Relaxed structures: InAs/In0.25Ga0.75As0.375Sb0.625 on InAs(001)

Each layer is strained to the substrate's lattice, and an alloy is one quasirandom cell.

A superlattice of the two layers (As35Ga19In29Sb13), relaxed in r2SCAN:
96
Lattice="8.6069 0 0 0 8.6069 0 0 0 36.2755" pbc="T T T"
In 8.583 4.332 0.6
In 4.313 4.412 0.648
In 4.311 8.519 0.734
In 8.584 8.581 0.682
As 2.133 4.321 2.153
As 6.461 4.341 2.191
As 2.131 8.596 2.215
As 6.462 8.575 2.251
In 2.149 2.168 3.712
In 6.45 2.167 3.717
In 2.129 6.444 3.743
In 6.47 6.444 3.787
As 4.298 2.162 5.257
As 8.605 2.162 5.258
As 4.288 6.45 5.275
As 0.007 6.45 5.311
In 0.001 0.016 6.813
In 4.297 0.006 6.799
In 0.001 4.293 6.824
In 4.297 4.302 6.81
As 2.153 0.006 8.349
As 6.449 0.005 8.344
As 6.448 4.302 8.346
As 2.153 4.301 8.351
In 2.153 2.156 9.886
In 6.45 2.156 9.884
In 2.152 6.454 9.883
In 6.451 6.454 9.881
As 0 2.16 11.415
As 4.3 2.161 11.42
As 4.302 6.448 11.427
As 8.605 6.447 11.418
In 0.002 0.003 12.935
In 4.299 0.007 12.942
In 0.002 4.3 12.97
In 4.3 4.299 12.976
As 2.148 0.005 14.471
As 6.457 0.017 14.458
As 2.148 4.295 14.524
As 6.457 4.285 14.512
In 2.141 2.123 16.048
In 2.157 6.479 16.02
In 6.449 6.481 15.981
In 6.466 2.123 16.051
As 4.324 6.482 17.547
As 8.586 6.488 17.538
As 0.003 2.119 17.62
As 4.302 2.107 17.584
Ga 4.321 4.308 18.807
Ga 8.591 4.346 18.833
Ga 4.319 8.578 18.962
Ga 8.595 8.56 18.975
Sb 2.167 4.391 20.298
As 2.166 8.499 20.294
Sb 6.442 4.301 20.361
As 6.445 8.594 20.36
In 2.119 2.047 21.803
Ga 6.483 2.044 21.789
Ga 2.187 6.546 21.828
Ga 6.43 6.548 21.807
As 8.593 6.492 23.081
As 8.501 2.12 23.192
As 4.336 6.498 23.263
Sb 4.397 2.126 23.437
In 8.563 4.343 24.635
In 8.565 8.572 24.688
Ga 4.353 4.476 24.777
Ga 4.352 8.446 24.82
Sb 2.2 4.44 26.31
Sb 2.204 8.482 26.32
Sb 6.415 4.351 26.443
Sb 6.411 8.56 26.446
In 2.192 2.15 27.894
Ga 6.42 2.136 27.936
Ga 2.07 6.474 28.009
Ga 6.545 6.471 28.031
As 8.601 6.488 29.432
Sb 8.534 2.131 29.517
Sb 4.318 6.472 29.491
Sb 4.382 2.114 29.606
Ga 8.579 4.449 30.85
Ga 4.341 4.333 31.01
Ga 8.589 8.472 30.994
Ga 4.338 8.549 31.142
Sb 2.108 4.41 32.39
As 2.117 8.47 32.38
Sb 6.512 4.345 32.494
As 6.508 8.543 32.482
In 2.019 2.039 33.865
Ga 6.584 2.035 33.863
Ga 2.136 6.545 33.955
Ga 6.473 6.551 33.996
Sb 4.394 2.12 35.333
As 0.008 6.5 35.33
As 4.295 6.509 35.305
As 8.502 2.11 35.408
